Relaxed point defects in TlGaO2 (R32)

Each is one defect in a periodic cell, named by the atoms that it adds and removes. Nearby atoms may have rearranged, and its site needn't be the most stable one. Unless it was free, the lattice is the bulk crystal's, which may come from another functional.

Tl in place of one O atom (Ga12O23Tl13, charge -2, atomic moments summing to 0.5 μB), loosely relaxed in r2SCAN:
48
Lattice="-2.7307 7.8827 -4.8413 -5.4613 6.3062 4.8413 5.4613 6.3062 4.8413" pbc="T T T"
Ga -2.651 7.943 -2.968
O -3.789 9.305 -2.458
O -0.998 8.056 -2.13
Ga 0.043 9.552 -1.87
Tl -2.692 10.73 -0.486
Tl 0.102 5.966 -0.393
O 0.363 10.417 -0.25
O -2.703 4.811 0.044
O -5.353 9.94 0.019
O -2.504 13.589 0.201
Tl -3.392 7.603 0.323
Tl 0.056 13.04 0.546
Tl -0.186 2.99 0.561
Tl -5.445 12.652 0.692
Ga 0.076 9.953 1.552
Tl -0.953 7.722 1.717
Ga -5.466 9.468 1.811
Ga -2.709 4.656 1.891
O 1.944 3.011 2.005
Ga -2.728 14.078 1.959
O -1.067 11.317 2.204
O 1.802 9.844 2.312
O -3.691 15.595 2.345
O -6.378 10.956 2.449
O -3.761 6.064 2.478
O -3.749 9.561 2.527
O 2.044 12.7 2.457
O 1.745 5.96 2.56
O -3.668 12.61 2.572
O -1.026 4.445 2.676
O -1.064 14.284 2.727
Ga -2.757 11.044 2.966
Ga 2.819 11.167 3.053
Ga -0.045 15.777 3.072
Ga -0.033 5.973 3.231
Tl 2.509 8.036 4.003
Tl -2.816 7.824 4.243
Tl -0.18 12.28 4.325
Tl -2.684 17.408 4.296
O -2.523 11.235 4.799
O -5.251 6.394 4.871
Tl -0.002 9.318 5.401
Tl -2.905 14.22 5.429
Ga -2.713 10.952 6.621
O 1.895 9.351 7.081
O -0.778 14.168 7.207
O -0.998 11.09 7.331
Ga -0.043 12.582 7.882
